Relaxed surfaces of Ti5O4Te2Tl (P4/mmm)

Miller indices refer to the conventional cell with roughly a = 4.1 Å, c = 12.4 Å. A slab's termination, or an adsorbate's site, needn't be the most stable one. Unless it was free, the lattice is the bulk crystal's, which may come from another functional.

A (315) slab (36 O, 18 Te, 45 Ti and 9 Tl atoms), relaxed in r2SCAN with the first 47 atoms held:
108
Lattice="12.8352 0 0 -6.4176 14.0331 0 0 0 26.646" pbc="T T F"
Ti 3.209 6.17 11.156
Ti 9.626 6.17 11.156
O 8.985 1.669 11.306
Ti -1.284 4.109 11.495
O 1.284 6.549 11.683
Ti 0.642 2.048 11.833
Ti 7.059 2.048 11.833
Te 3.851 8.903 11.916
O 3.209 4.402 12.065
O 9.626 4.402 12.065
Tl 6.418 11.419 12.065
Te -3.851 13.935 12.215
Ti -0.642 6.757 12.298
Ti 5.776 6.757 12.298
O 5.134 2.256 12.447
Ti 7.701 4.696 12.636
O -2.567 7.136 12.825
Ti 3.209 2.635 12.974
Ti 9.626 2.635 12.974
Te 0 9.49 13.057
O -0.642 4.989 13.207
O 5.776 4.989 13.207
Tl 2.567 12.006 13.207
Te 11.552 0.489 13.356
Ti 1.925 7.344 13.439
Ti 8.343 7.344 13.439
O 1.284 2.843 13.589
Ti 3.851 5.283 13.777
O 6.418 7.723 13.966
Ti -0.642 3.222 14.115
Ti 5.776 3.222 14.115
Te -3.851 10.077 14.199
O 1.925 5.576 14.348
O 8.343 5.576 14.348
Tl -1.284 12.593 14.348
Te 7.701 1.076 14.498
Ti -1.925 7.931 14.581
Ti 4.492 7.931 14.581
O 10.268 3.43 14.73
Ti 0 5.87 14.919
O 2.567 8.31 15.107
Ti 1.925 3.809 15.257
Ti 8.343 3.809 15.257
Te 5.134 10.664 15.34
O -1.925 6.163 15.49
O 4.492 6.163 15.49
Tl -5.134 13.18 15.49
Te 6.362 5.044 7.035
Ti 1.678 4.267 7.915
Ti 8.586 4.005 8.055
O -0.055 4.713 8.23
Te 2.651 6.861 8.199
O 8.171 2.215 8.48
O 1.954 2.529 8.594
Tl 4.995 9.342 8.904
Ti -1.805 4.831 8.977
Ti 4.524 4.985 9.06
Ti 6.471 2.992 9.261
O 9.075 5.29 9.372
Te -1.264 7.643 9.54
Te 3.811 12.929 9.546
O 4.513 3.083 9.623
Ti 8.351 0.813 9.738
Ti 1.74 1.017 9.697
O 10.922 3.136 9.771
Ti 7.116 5.511 9.94
Ti 0.669 5.549 10.018
Tl 1.23 10.163 9.983
O -0.01 1.03 10.203
Ti 2.577 3.483 10.34
O 5.174 5.973 10.533
Te -0.214 13.381 10.487
Te 7.659 8.268 10.647
Ti 10.993 1.463 10.688
Ti 4.558 1.51 10.81
O 0.656 3.809 10.95
O 7.073 3.791 10.918
Tl -2.587 10.426 11.087
Te 3.851 1.638 15.669
Ti 0.622 8.572 15.8
Ti 7.042 8.585 15.813
O 6.441 3.985 15.927
Ti 8.999 6.483 16.057
O -1.245 9.046 16.115
Ti 4.541 4.409 16.418
Ti 10.823 4.386 16.416
Tl 3.789 13.978 16.498
O 0.571 6.821 16.709
Ti 3.396 9.029 16.699
Te 0.011 2.267 16.813
O 7.098 6.785 16.81
Ti -3.034 9.097 16.807
O 2.517 4.579 17.027
O 8.009 9.5 17.072
Ti 5.175 6.841 17.184
Ti 0.514 4.971 17.499
Ti 7.469 4.922 17.639
O -2.988 7.513 17.758
Te 1.368 10.465 17.818
Te 9.038 2.599 17.884
O 3.391 7.464 17.94
Tl 6.111 1.331 18.132
O -1.249 5.089 18.209
Ti 1.442 7.711 18.18
Ti 3.031 5.611 18.493
Ti 9.987 5.958 18.683
O 8.354 5.498 19.198
Te 5.28 4.444 19.286

A (313) slab (36 O, 18 Te, 45 Ti and 9 Tl atoms), relaxed in r2SCAN with the first 41 atoms held:
108
Lattice="12.8352 0 0 1.2835 13.0603 0 0 0 26.9111" pbc="T T F"
O 5.134 0.658 11.616
O 3.209 2.838 11.615
O 9.626 2.838 11.615
O 1.284 5.018 11.614
Tl 10.268 9.368 11.615
Ti 3.209 0.939 12.201
Ti 9.626 0.939 12.201
Ti 7.701 3.027 12.229
Te 12.835 11.819 12.202
Ti 5.776 5.116 12.256
Ti 12.193 5.116 12.256
Te 3.851 7.296 12.255
O 1.284 1.036 12.843
O 5.776 3.217 12.842
O 12.193 3.217 12.842
O 10.268 5.397 12.841
Tl 6.418 9.747 12.842
Ti 5.776 1.318 13.428
Ti 12.193 1.318 13.428
Te 8.985 12.198 13.429
Ti 3.851 3.406 13.455
Ti 1.925 5.494 13.482
Ti 8.343 5.494 13.482
Te 12.835 7.674 13.481
O 10.268 1.415 14.069
O 1.925 3.595 14.068
O 8.343 3.595 14.068
O 6.418 5.775 14.067
Tl 2.567 10.125 14.068
Ti 1.925 1.696 14.654
Ti 8.343 1.696 14.654
Ti 12.835 3.784 14.681
Ti 4.492 5.872 14.709
Ti 10.91 5.872 14.709
Te 8.985 8.052 14.708
Te 5.134 12.576 14.655
O 6.418 1.793 15.296
O 4.492 3.973 15.295
O 10.91 3.973 15.295
O 2.567 6.154 15.294
Tl 11.552 10.504 15.295
Ti 1.44 3.728 7.487
O 1.79 1.928 7.748
O 12.548 4.025 7.937
Te 2.768 6.022 8.129
Ti 1.491 0.175 8.283
O 4.362 12.379 8.265
Tl 5.246 9.933 8.563
Te 7.754 12.146 8.61
Ti 6.221 1.82 8.701
Ti 10.77 3.876 8.745
Ti 4.514 3.991 8.778
O 4.374 2.003 9.006
O 10.84 2.053 9.14
O 8.943 4.284 9.121
O 13.989 12.905 9.163
Ti 4.092 0.086 9.738
Ti 2.53 2.327 9.75
Ti 7.174 4.338 9.808
Ti 0.576 4.364 9.82
Te 11.507 6.539 9.777
Ti 10.88 0.31 9.867
O 7.102 2.403 10.314
O 0.626 2.45 10.374
O 5.186 4.679 10.379
O 9.026 0.239 10.453
Tl 1.362 8.586 10.474
Ti 0.704 0.527 10.941
Ti 7.091 0.526 10.936
Ti 11.539 2.621 10.999
Te 7.667 6.9 10.961
Ti 3.214 4.719 11.055
Ti 9.619 4.732 11.061
Te 3.844 11.267 11.228
Ti 4.494 2.102 15.947
Ti 10.863 2.094 15.897
Ti 8.979 4.184 15.913
Te 4.983 8.512 15.934
Ti 0.623 6.291 15.987
Ti 6.946 6.308 16.009
Te 14.084 12.953 15.967
O 0.65 4.401 16.507
O 2.53 2.149 16.557
O 7.023 4.393 16.616
O 11.472 6.533 16.561
Ti 7.137 2.46 16.914
Ti 3.355 6.565 16.959
Ti 0.591 2.488 17.064
Ti 5.096 4.358 17.12
Ti 9.41 6.632 17.135
Te 8.984 0.452 17.411
Tl 7.622 9.726 17.463
O 7.629 7.053 17.578
Tl 3.867 12.002 17.686
O 11.554 2.646 17.756
O 9.527 4.821 17.804
O 3.301 4.853 17.992
Ti 1.297 5.058 18.215
Te 1.459 8.096 18.175
Ti 2.945 2.908 18.269
Ti 9.751 3.073 18.33
Ti 11.962 6.812 18.365
Tl 12.463 10.951 18.805
Te 5.401 2.044 18.879
Te 10.239 8.663 19.173
O 12.443 5.224 19.296
Ti 12.288 3.354 19.386
Te 1.27 1.414 19.896

A (312) slab (36 O, 18 Te, 45 Ti and 9 Tl atoms), relaxed in r2SCAN with the first 42 atoms held:
108
Lattice="12.8352 0 0 5.1341 12.741 0 0 0 27.2548" pbc="T T F"
O 12.835 3.334 11.522
Te 15.402 9.788 11.505
Ti 7.059 11.958 11.714
Ti 13.477 11.958 11.714
Ti 6.418 1.293 11.942
Tl 8.985 7.664 11.942
Ti 4.492 3.369 12.17
Ti 10.91 3.369 12.17
Te 2.567 5.539 12.379
O 5.134 11.993 12.362
O 4.492 1.422 12.57
O 10.91 1.422 12.57
O 8.985 3.592 12.779
Te 11.552 10.047 12.762
Ti 9.626 12.217 12.971
Ti 16.044 12.217 12.971
Ti 2.567 1.552 13.199
Tl 5.134 7.922 13.199
Ti 7.059 3.627 13.427
Ti 13.477 3.627 13.427
Te 11.552 5.798 13.636
O 14.119 12.252 13.619
O 7.059 1.681 13.828
O 13.477 1.681 13.828
O 5.134 3.851 14.036
Te 7.701 10.305 14.019
Ti 5.776 12.475 14.228
Ti 12.193 12.475 14.228
Ti 11.552 1.81 14.456
Tl 14.119 8.181 14.456
Ti 3.209 3.886 14.684
Ti 9.626 3.886 14.684
Te 7.701 6.056 14.893
O 10.268 12.51 14.876
O 3.209 1.94 15.085
O 9.626 1.94 15.085
O 14.119 4.11 15.294
Te 16.686 10.564 15.276
Ti 8.343 12.734 15.485
Ti 14.76 12.734 15.485
Ti 7.701 2.069 15.713
Tl 10.268 8.439 15.713
Te 5.126 2.826 6.883
Te 10.494 10.468 7.846
Ti 5.018 0.444 8.199
Te 14.038 4.563 8.32
Tl 8.466 7.903 8.409
O 3.087 0.57 8.613
Ti 9.36 2.463 8.576
Ti 3.017 2.57 8.56
O 9.611 0.592 8.718
O 7.65 2.807 9.055
Te 6.092 10.301 9.159
Ti 8.472 11.498 9.31
Ti 14.553 11.569 9.347
Tl 3.703 6.656 9.52
Ti 1.305 0.618 9.555
Ti 5.796 2.817 9.628
Te 10.317 4.857 9.569
Ti 12.328 2.84 9.743
O 12.199 0.865 9.881
O 12.827 11.406 9.911
O 5.8 0.86 9.954
O 3.844 3.062 10.236
Ti 10.981 11.68 10.476
Ti 17.234 11.763 10.628
Ti 10.269 1.037 10.653
Tl 12.786 6.999 10.685
Ti 1.932 3.103 10.945
Ti 8.331 3.08 10.945
Te 6.41 5.289 10.996
O 9.012 11.654 11.112
O 1.936 1.142 11.315
O 8.349 1.154 11.344
Ti 5.672 4.165 15.942
Te 3.832 6.48 15.921
Ti 12.232 4.134 15.989
O 6.425 12.733 16.171
O 5.775 2.189 16.334
O 12.217 2.189 16.335
O 10.185 4.336 16.563
Te 12.922 10.824 16.605
Ti 5.832 0.219 16.692
Ti 12.199 0.244 16.733
Ti 3.875 2.286 16.989
Tl 6.377 9.074 16.967
Ti 8.15 4.314 17.163
Ti 2.219 4.463 17.207
O 10.206 0.322 17.392
O 1.964 2.508 17.746
O 8.313 2.502 17.667
Te 9.044 10.96 17.693
O 6.39 4.724 17.808
Ti 8.219 0.657 18.024
Ti 1.876 0.473 18.106
Ti 12.884 2.692 18.092
Tl 15.469 9.024 18.057
Te 12.807 5.735 18.336
Ti 10.642 4.214 18.369
O 6.475 0.391 18.667
Ti 4.779 4.279 18.678
O 3.174 5.04 18.742
O 4.632 2.487 18.929
Ti 4.558 0.606 19.049
Ti 10.99 0.724 19.028
O 11.172 2.59 19.184
Te 4.968 11.381 19.217
O 2.807 0.533 19.67

A (314) slab (36 O, 18 Te, 45 Ti and 9 Tl atoms), relaxed in r2SCAN with the first 46 atoms held:
108
Lattice="12.8352 0 0 -2.567 13.4945 0 0 0 26.5375" pbc="T T F"
Ti 0.642 5.012 11.11
Ti 7.059 5.012 11.11
Ti 2.567 2.93 11.273
Tl 1.284 9.677 11.273
Ti 4.492 0.848 11.435
Ti 10.91 0.848 11.435
Te 3.851 12.171 11.635
O 5.134 5.345 11.667
O 0.642 3.174 11.866
O 7.059 3.174 11.866
O 8.985 1.003 12.065
Te 7.701 7.671 12.098
Ti 3.209 5.5 12.297
Ti 9.626 5.5 12.297
Ti 11.552 3.418 12.46
Tl 10.268 10.166 12.46
Ti 0.642 1.336 12.622
Ti 7.059 1.336 12.622
Te 0 12.66 12.822
O 1.284 5.834 12.854
O 3.209 3.662 13.053
O 9.626 3.662 13.053
O 5.134 1.491 13.252
Te 3.851 8.16 13.285
Ti -0.642 5.989 13.484
Ti 5.776 5.989 13.484
Ti 7.701 3.907 13.647
Tl 6.418 10.654 13.647
Ti 3.209 1.825 13.809
Ti 9.626 1.825 13.809
O 10.268 6.322 14.041
Te 8.985 13.148 14.009
O -0.642 4.151 14.24
O 5.776 4.151 14.24
O 1.284 1.98 14.439
Te 0 8.648 14.472
Ti 1.925 6.477 14.671
Ti 8.343 6.477 14.671
Ti 3.851 4.395 14.834
Tl 2.567 11.142 14.834
Ti 5.776 2.313 14.996
Ti 12.193 2.313 14.996
Te 7.701 0.142 15.195
O 6.418 6.81 15.228
O 1.925 4.639 15.427
O 8.343 4.639 15.427
Te 10.203 4.241 6.901
Ti 5.527 3.394 7.718
Ti -0.405 3.132 7.833
O 12.019 1.314 8.111
O 3.793 3.805 8.069
O 5.807 1.604 8.249
Te 6.515 5.943 8.219
Ti 2.045 3.869 8.824
Te -1.285 11.487 8.756
Ti 8.377 4.016 8.923
Ti 10.321 2.015 8.956
Tl 9.371 9.011 8.972
Ti 5.593 0.002 9.216
Ti 9.635 13.299 9.233
O 8.364 2.07 9.323
O 0.089 4.292 9.257
O 1.933 2.112 9.472
Te 2.561 6.613 9.627
O 1.277 13.47 9.724
Ti 10.968 4.469 9.85
Ti 4.519 4.49 9.919
Te 7.494 11.771 9.857
Ti 6.427 2.401 10.071
Ti 2.013 0.372 10.239
Tl 5.164 8.676 10.191
Ti 8.41 0.401 10.37
O 9.024 4.862 10.477
O 4.506 2.679 10.704
O 10.929 2.662 10.673
Te -1.309 7.144 10.811
O 0.025 0.468 10.881
O 10.284 2.42 15.669
Te 8.934 9.222 15.781
Ti 4.458 7.017 15.931
Ti 10.915 7.082 15.915
Tl -1.312 11.798 15.928
Ti -0.012 4.897 16.035
Ti 1.86 2.805 16.193
Ti 8.382 2.797 16.201
O 2.589 7.426 16.315
Te 3.907 0.649 16.476
O 4.46 5.203 16.715
O 6.384 2.939 16.825
O 10.934 5.163 16.78
Ti 7.208 7.406 16.881
Ti 0.813 7.388 17.029
Ti 9.034 5.271 17.095
Tl 7.768 12.514 17.161
O -0.963 7.811 17.299
Ti 4.399 3.319 17.369
Te 0.054 0.928 17.528
Ti 11.12 3.171 17.472
O 0.832 5.713 17.826
O 7.327 5.737 18.038
O 2.616 3.359 18.052
Te 5.131 8.675 18.146
Tl 4.148 13.11 18.225
Ti 5.387 5.924 18.253
Ti 7.064 3.769 18.36
Ti 0.909 4.043 18.552
Te 8.962 1.964 19.02
O 12.043 3.655 19.012

A (315) slab (36 O, 18 Te, 45 Ti and 9 Tl atoms), relaxed in r2SCAN with the first 45 atoms held:
108
Lattice="12.8352 0 0 -6.4176 14.0331 0 0 0 26.8787" pbc="T T F"
Te 7.701 1.076 11.306
Ti -1.925 7.931 11.389
Ti 4.492 7.931 11.389
O 10.268 3.43 11.539
Ti 0 5.87 11.727
O 2.567 8.31 11.916
Ti 1.925 3.809 12.065
Ti 8.343 3.809 12.065
Te 5.134 10.664 12.148
O -1.925 6.163 12.298
O 4.492 6.163 12.298
Tl -5.134 13.18 12.298
Te 3.851 1.663 12.447
Ti 0.642 8.518 12.531
Ti 7.059 8.518 12.531
O 6.418 4.017 12.68
Ti 8.985 6.457 12.869
O -1.284 8.897 13.057
Ti -1.925 4.396 13.207
Ti 4.492 4.396 13.207
Te 1.284 11.251 13.29
O 0.642 6.75 13.439
O 7.059 6.75 13.439
Tl 3.851 13.767 13.439
Te 0 2.25 13.589
Ti -3.209 9.105 13.672
Ti 3.209 9.105 13.672
O 2.567 4.604 13.821
Ti 5.134 7.044 14.01
O 7.701 9.484 14.199
Ti 0.642 4.983 14.348
Ti 7.059 4.983 14.348
Te -2.567 11.838 14.431
Tl 6.418 0.321 14.581
O -3.209 7.337 14.581
O 3.209 7.337 14.581
Te 8.985 2.837 14.73
Ti -0.642 9.691 14.813
Ti 5.776 9.691 14.813
O -1.284 5.191 14.963
Ti 1.284 7.631 15.152
O 3.851 10.071 15.34
Ti 3.209 5.57 15.49
Ti 9.626 5.57 15.49
Te 6.418 12.425 15.573
Te 7.746 6.96 7.372
O 4.525 6.192 7.473
Ti 2.934 5.635 8.011
Tl 6.845 10.218 8.302
Ti 9.92 5.778 8.368
O 1.325 6.513 8.443
O 9.362 4.011 8.754
Te 3.885 9.107 8.767
O 3.201 4.043 8.901
Ti 5.442 6.759 9.029
Ti -0.435 6.66 9.206
Ti 7.675 4.836 9.473
Te 11.448 0.791 9.579
O -2.477 7.055 9.652
O 5.76 4.845 9.84
Te 0.038 9.398 9.787
Ti 2.964 2.602 10.03
Ti 9.529 2.581 9.989
O -0.637 4.925 9.963
Tl 2.867 11.963 10.091
Ti 2.053 7.322 10.207
Ti 8.309 7.296 10.208
O 1.213 2.729 10.493
Ti 3.872 5.181 10.595
O 6.411 7.716 10.725
Ti -0.609 3.256 10.878
Te -3.871 10.053 10.92
Ti 5.914 3.231 11.025
O 1.951 5.555 11.145
O 8.328 5.565 11.155
Tl -1.142 12.144 11.217
Tl 2.454 1.292 15.641
O 5.786 7.909 15.733
O -0.659 7.953 15.741
Te 5.148 3.418 15.927
Ti -4.637 10.253 15.882
Ti 1.966 10.33 16.01
O 7.729 5.771 16.16
Ti -2.589 8.321 16.274
O 0.084 10.809 16.331
Tl 11.437 1.731 16.738
Ti -0.756 6.187 16.655
Ti 5.837 6.171 16.667
Ti -1.659 10.912 16.84
O 1.846 8.594 16.933
Ti 4.66 10.796 16.951
Te 1.253 4.062 17.088
O 8.353 8.636 17.055
O 3.784 6.342 17.265
Ti 6.419 8.612 17.43
Ti 1.765 6.751 17.73
Ti 8.77 6.74 17.872
O -1.866 9.464 17.965
Te 10.291 4.397 18.131
Te 2.644 12.246 18.053
O 4.638 9.229 18.181
Tl 7.377 3.156 18.445
O -0.013 6.95 18.428
Ti 2.694 9.49 18.414
Ti 4.28 7.376 18.728
Ti -1.584 7.884 18.872
O -3.166 7.334 19.429
Te 6.576 6.297 19.528

A (310) slab (32 O, 16 Te, 40 Ti and 8 Tl atoms), relaxed in r2SCAN with the first 36 atoms held:
96
Lattice="12.4797 0 0 0 12.8352 0 0 0 24.3264" pbc="T T F"
Ti 0 1.284 10.559
Te 4.071 1.284 10.559
Te 8.409 1.284 10.559
O 2.084 7.701 10.559
Tl 6.24 7.701 10.559
O 10.396 7.701 10.559
O 0 5.776 11.201
Ti 1.987 5.776 11.201
Ti 10.492 5.776 11.201
O 0 12.193 11.201
Ti 1.987 12.193 11.201
Ti 10.492 12.193 11.201
O 2.084 3.851 11.842
Tl 6.24 3.851 11.842
O 10.396 3.851 11.842
Ti 0 10.268 11.842
Te 4.071 10.268 11.842
Te 8.409 10.268 11.842
O 0 1.925 12.484
Ti 1.987 1.925 12.484
Ti 10.492 1.925 12.484
O 0 8.343 12.484
Ti 1.987 8.343 12.484
Ti 10.492 8.343 12.484
O 2.084 0 13.126
Tl 6.24 0 13.126
O 10.396 0 13.126
Ti 0 6.418 13.126
Te 4.071 6.418 13.126
Te 8.409 6.418 13.126
O 0 4.492 13.768
Ti 1.987 4.492 13.768
Ti 10.492 4.492 13.768
O 0 10.91 13.768
Ti 1.987 10.91 13.768
Ti 10.492 10.91 13.768
O 0 10.763 6.968
O 0 4.498 7.26
Te 3.372 8.927 7.258
Te 9.108 8.927 7.258
Ti 1.848 4.225 7.476
Ti 10.631 4.225 7.476
Ti 1.785 11.045 7.486
Ti 10.695 11.045 7.486
O 2.124 2.485 7.95
O 10.356 2.485 7.95
Ti 0 9.062 8.097
Tl 6.24 2.657 8.354
O 0 7.079 8.397
O 0 0.637 8.582
Ti 1.86 0.736 8.651
Ti 10.619 0.736 8.651
Ti 1.93 7.123 8.77
Ti 10.55 7.123 8.77
Te 3.986 5.211 8.933
Te 8.494 5.211 8.933
Ti 0 5.14 9.248
O 2.101 11.615 9.257
O 10.378 11.615 9.257
Tl 6.24 11.464 9.512
O 0 3.215 9.931
Ti 1.973 3.224 9.918
Ti 10.506 3.224 9.918
O 0 9.654 9.923
Ti 1.988 9.652 9.883
Ti 10.491 9.652 9.883
Te 4.219 2.633 14.3
Te 8.26 2.633 14.3
Ti 0 2.556 14.437
O 2.1 8.959 14.436
O 10.38 8.959 14.436
Tl 6.24 9.2 14.526
Ti 2.079 0.662 15.128
Ti 10.401 0.662 15.128
Ti 1.97 6.974 15.117
Ti 10.51 6.974 15.117
O 0 0.646 15.217
O 0 7.054 15.195
Tl 6.24 5.195 15.424
Ti 0 11.572 15.559
O 2.213 5.124 15.661
O 10.266 5.124 15.661
Te 4.061 11.519 15.837
Te 8.419 11.519 15.837
Ti 2.019 9.78 16.174
Ti 10.461 9.78 16.174
Ti 1.842 3.371 16.304
Ti 10.638 3.371 16.304
O 0 3.35 16.405
O 0 9.871 16.558
Tl 6.24 1.189 16.692
O 2.323 1.645 16.67
O 10.157 1.645 16.67
Ti 0 7.963 16.966
Te 2.551 7.664 17.797
Te 9.928 7.664 17.797

A (313) slab (36 O, 18 Te, 45 Ti and 9 Tl atoms), relaxed in r2SCAN with the first 48 atoms held:
108
Lattice="12.8352 0 0 1.2835 13.0603 0 0 0 27.579" pbc="T T F"
O 5.776 1.324 11.643
O 12.193 1.324 11.643
O 3.851 3.505 11.642
Tl 12.835 7.855 11.643
O 8.985 12.205 11.644
Te 2.567 10.306 12.23
Ti 7.059 12.486 12.229
Ti 13.477 12.486 12.229
Ti 10.268 1.514 12.256
Ti 1.925 3.602 12.283
Ti 8.343 3.602 12.283
Te 6.418 5.782 12.282
O 1.925 1.703 12.869
O 8.343 1.703 12.869
O 12.835 3.883 12.868
Tl 8.985 8.233 12.869
O 5.134 12.583 12.87
Ti 6.418 1.892 13.482
Ti 4.492 3.98 13.51
Ti 10.91 3.98 13.51
Te 2.567 6.16 13.509
Te 11.552 10.684 13.456
Ti 3.209 12.864 13.455
Ti 9.626 12.864 13.455
O 4.492 2.081 14.096
O 10.91 2.081 14.096
O 8.985 4.262 14.094
Tl 5.134 8.611 14.096
O 1.284 12.961 14.097
Ti 4.492 0.182 14.681
Ti 10.91 0.182 14.681
Ti 2.567 2.271 14.709
Ti 0.642 4.359 14.736
Ti 7.059 4.359 14.736
Te 11.552 6.539 14.735
Te 7.701 11.063 14.683
O 8.985 0.28 15.323
O 0.642 2.46 15.322
O 7.059 2.46 15.322
O 5.134 4.64 15.321
Tl 1.284 8.99 15.322
Ti 0.642 0.561 15.908
Ti 7.059 0.561 15.908
Ti 11.552 2.649 15.935
Te 3.851 11.441 15.909
Ti 3.209 4.737 15.963
Ti 9.626 4.737 15.963
Te 7.701 6.917 15.962
Te 8.682 3.002 6.879
Ti 11.071 1.982 7.532
Te 1.356 10.157 7.533
Ti 13.965 12.921 7.501
O 10.743 0.062 7.767
O 2.481 2.433 8.125
Tl 11.544 6.691 8.211
Te 5.152 4.628 8.499
Ti 8.969 0.562 8.607
Ti 0.751 2.435 8.686
Ti 11.969 11.363 8.694
Ti 6.835 2.51 8.826
O 6.977 0.499 8.956
O 0.694 0.462 9.138
O 11.579 2.796 9.153
Tl 7.549 6.755 9.3
Te 10.152 9.451 9.481
Ti 3.327 2.796 9.717
Ti 9.601 2.833 9.754
Te 1.241 5.057 9.778
Te 6.17 10.679 9.847
Ti 1.715 11.713 9.782
Ti 8.629 11.773 9.793
Ti 5.178 0.584 9.936
O 3.24 0.86 10.317
O 9.611 0.976 10.403
O 7.687 3.144 10.417
Tl 3.797 7.111 10.383
O 12.742 11.792 10.447
Ti 1.293 1.118 11.025
Te 10.231 5.421 10.957
Ti 5.761 3.237 11.119
Ti 12.166 3.235 11.091
Ti 10.909 12.161 11.099
Ti 4.404 12.163 11.173
O 9.647 2.841 16.522
O 3.16 2.929 16.55
O 1.271 5.064 16.496
O 5.055 0.736 16.636
Tl 10.2 9.83 16.578
Ti 3.074 1.163 17.12
Ti 7.75 3.078 17.149
Ti 12.31 4.95 17.118
Ti 5.771 5.073 17.089
Ti 9.592 0.962 17.159
Te 12.87 11.862 17.179
Tl 6.01 9.487 17.643
O 10.488 5.511 17.686
O 1.271 1.042 17.783
O 12.235 3.221 17.791
Te 3.916 6.879 17.778
O 5.858 3.375 17.863
Ti 12.167 1.386 18.215
Ti 8.726 5.467 18.211
Ti 5.928 1.526 18.319
Te 8.944 12.183 18.328
O 10.354 1.417 19.01
O 8.504 3.795 18.994
Ti 8.581 2.002 19.523
O 6.829 1.655 19.933

A (311) slab (36 O, 18 Te, 45 Ti and 9 Tl atoms), relaxed in r2SCAN with the first 38 atoms held:
108
Lattice="12.8352 0 0 -3.8506 12.5456 0 0 0 25.9779" pbc="T T F"
Ti 6.418 0.657 10.967
O 8.985 11.129 11.18
Ti 4.492 2.699 11.402
Ti 10.91 2.699 11.402
Te 2.567 9.153 11.384
O 4.492 0.722 11.606
O 10.91 0.722 11.606
Tl 8.985 6.995 11.606
Te 2.567 4.837 11.827
Ti 0.642 11.291 11.809
Ti 7.059 11.291 11.809
O 8.985 2.861 12.031
Ti 2.567 0.788 12.244
O 5.134 11.261 12.457
Ti 0.642 2.83 12.679
Ti 7.059 2.83 12.679
Te -1.284 9.284 12.66
O 0.642 0.854 12.882
O 7.059 0.854 12.882
Tl 5.134 7.126 12.882
Te -1.284 4.969 13.104
Ti -3.209 11.422 13.086
Ti 3.209 11.422 13.086
O 5.134 2.992 13.308
Ti 11.552 0.919 13.521
O 1.284 11.392 13.734
Te 7.701 9.415 13.937
Ti 3.209 2.962 13.956
Ti 9.626 2.962 13.956
O 3.209 0.985 14.159
O 9.626 0.985 14.159
Tl 1.284 7.258 14.159
Te 7.701 5.1 14.381
Ti -0.642 11.554 14.362
Ti 5.776 11.554 14.362
O 1.284 3.123 14.584
Ti 7.701 1.051 14.798
O -2.567 11.523 15.011
Te 1.266 3.178 7.164
Te 1.299 9.203 7.222
O -0.89 12.494 7.503
O 9.636 0.561 7.62
O 7.294 10.602 7.623
Ti 3.434 1.758 7.76
Ti 9.387 2.394 7.77
Ti 5.637 11.278 7.829
Tl 7.683 6.824 8.04
O 7.619 2.577 8.169
Ti -0.665 10.749 8.2
Ti 1.272 0.426 8.518
O 3.97 10.834 8.606
Te -2.632 8.946 8.684
O 12.181 0.437 8.904
Ti 5.881 2.264 8.881
O 5.808 0.392 8.986
Ti -0.585 2.409 9.025
Te 10.425 4.574 9.031
Tl 3.614 7.304 8.975
Ti 8.225 10.937 9.223
Ti 2.131 11.047 9.24
O 3.933 2.525 9.434
Ti 10.27 0.601 9.653
Tl -0.067 7.2 9.864
O 0.047 10.986 9.908
Ti 1.984 2.525 10.065
Ti 8.322 2.581 10.148
Te 6.423 8.873 10.246
O 1.928 0.547 10.33
O 8.358 0.604 10.319
Te 6.385 4.699 10.442
Ti 4.563 11.169 10.514
Ti -1.967 11.117 10.564
O 0.048 2.761 10.765
Ti -0.604 3.139 15.233
Ti 5.668 3.083 15.243
Te 3.895 9.515 15.268
O 12.193 1.166 15.424
Te 3.816 5.433 15.442
Tl 10.276 7.588 15.425
O 5.763 1.099 15.456
Ti 1.947 11.669 15.601
Ti 8.339 11.72 15.626
O 10.186 3.306 15.872
Ti 3.844 1.081 16.109
O 6.423 11.597 16.306
Ti 2.301 3.257 16.512
Ti 8.166 3.253 16.5
Tl 6.564 7.663 16.546
Te -0.105 9.673 16.655
O 8.264 1.261 16.796
Ti -2.066 11.823 16.832
O 1.943 1.263 16.92
Ti 4.513 11.826 16.899
O 6.283 3.464 17.084
Ti 0.002 1.507 17.217
O 2.717 11.606 17.546
Te 0.151 4.584 17.634
Ti 10.684 3.28 17.682
Ti 4.798 2.869 18.015
Ti 0.956 11.764 17.994
Ti 7.252 11.998 17.976
Te 9.032 9.975 18.109
O 4.535 1.043 18.152
O 11.071 1.414 18.226
O 3.252 3.732 18.19
Tl 2.849 6.279 18.359
Ti 9.112 1.414 18.505
Te 8.607 3.985 19.273

A (211) slab (24 O, 12 Te, 30 Ti and 6 Tl atoms), relaxed in r2SCAN with the first 27 atoms held:
72
Lattice="9.0759 0 0 -3.6303 12.611 0 0 0 25.4638" pbc="T T F"
Ti 5.446 2.881 10.943
O 0.908 2.976 10.929
Te 3.63 9.366 10.916
O 5.446 0.914 11.229
Te 3.63 5.073 11.541
O -2.723 11.464 11.528
Ti 1.815 11.559 11.515
Ti 8.168 3.012 11.841
Ti 3.63 1.045 12.127
O 8.168 1.045 12.127
Tl 6.353 7.351 12.127
Ti 4.538 11.69 12.413
Ti 1.815 3.142 12.739
O 6.353 3.238 12.725
Te 0 9.628 12.713
O 1.815 1.176 13.025
Te 0 5.335 13.337
O 2.723 11.725 13.325
Ti -1.815 11.82 13.311
Ti 4.538 3.273 13.637
Ti 0 1.306 13.923
O 4.538 1.306 13.923
Tl 2.723 7.612 13.923
Ti 0.908 11.951 14.209
Ti 7.261 3.404 14.535
O 2.723 3.499 14.521
Te 5.446 9.889 14.509
Te 1.556 3.29 7.179
O 3.387 0.122 7.373
Ti 3.829 1.953 7.486
O 4.452 10.863 8.135
Ti -0.02 11.033 8.135
Ti 6.31 2.365 8.285
O 6.385 0.54 8.448
Ti 1.844 0.579 8.625
Tl 4.679 6.983 8.806
Ti 2.808 11.288 8.765
Te -1.706 9.087 8.894
O 4.552 2.726 9.095
O -0.004 0.628 9.313
Ti 0.027 2.583 9.309
Te 7.298 4.732 9.491
O 0.941 11.218 9.728
Ti 5.478 11.241 9.651
Ti 2.727 2.714 10.004
O 2.733 0.762 10.333
Ti 7.267 0.798 10.334
Tl 0.777 7.126 10.401
Ti -0.927 11.405 10.648
O 7.286 1.431 14.826
Te 5.404 5.814 14.906
Ti 3.68 12.055 15.036
O -0.915 11.947 15.132
Ti 0.895 3.555 15.42
Tl -0.956 7.946 15.544
Ti 5.497 1.496 15.726
O 0.892 1.624 15.834
Ti -2.687 12.281 16.06
Ti 4.015 3.723 16.279
O -0.904 3.828 16.258
Te 1.684 10.131 16.571
O 3.754 1.742 16.721
O 4.614 12.047 16.823
Ti -0.009 12.375 16.778
Ti 6.743 3.367 17.353
Ti 1.986 1.913 17.451
Ti 2.978 12.321 17.545
O 6.473 1.563 17.646
O 5.223 4.255 17.715
Te 1.842 4.614 17.813
Tl 4.441 6.701 17.906
Te -1.779 12.209 18.81
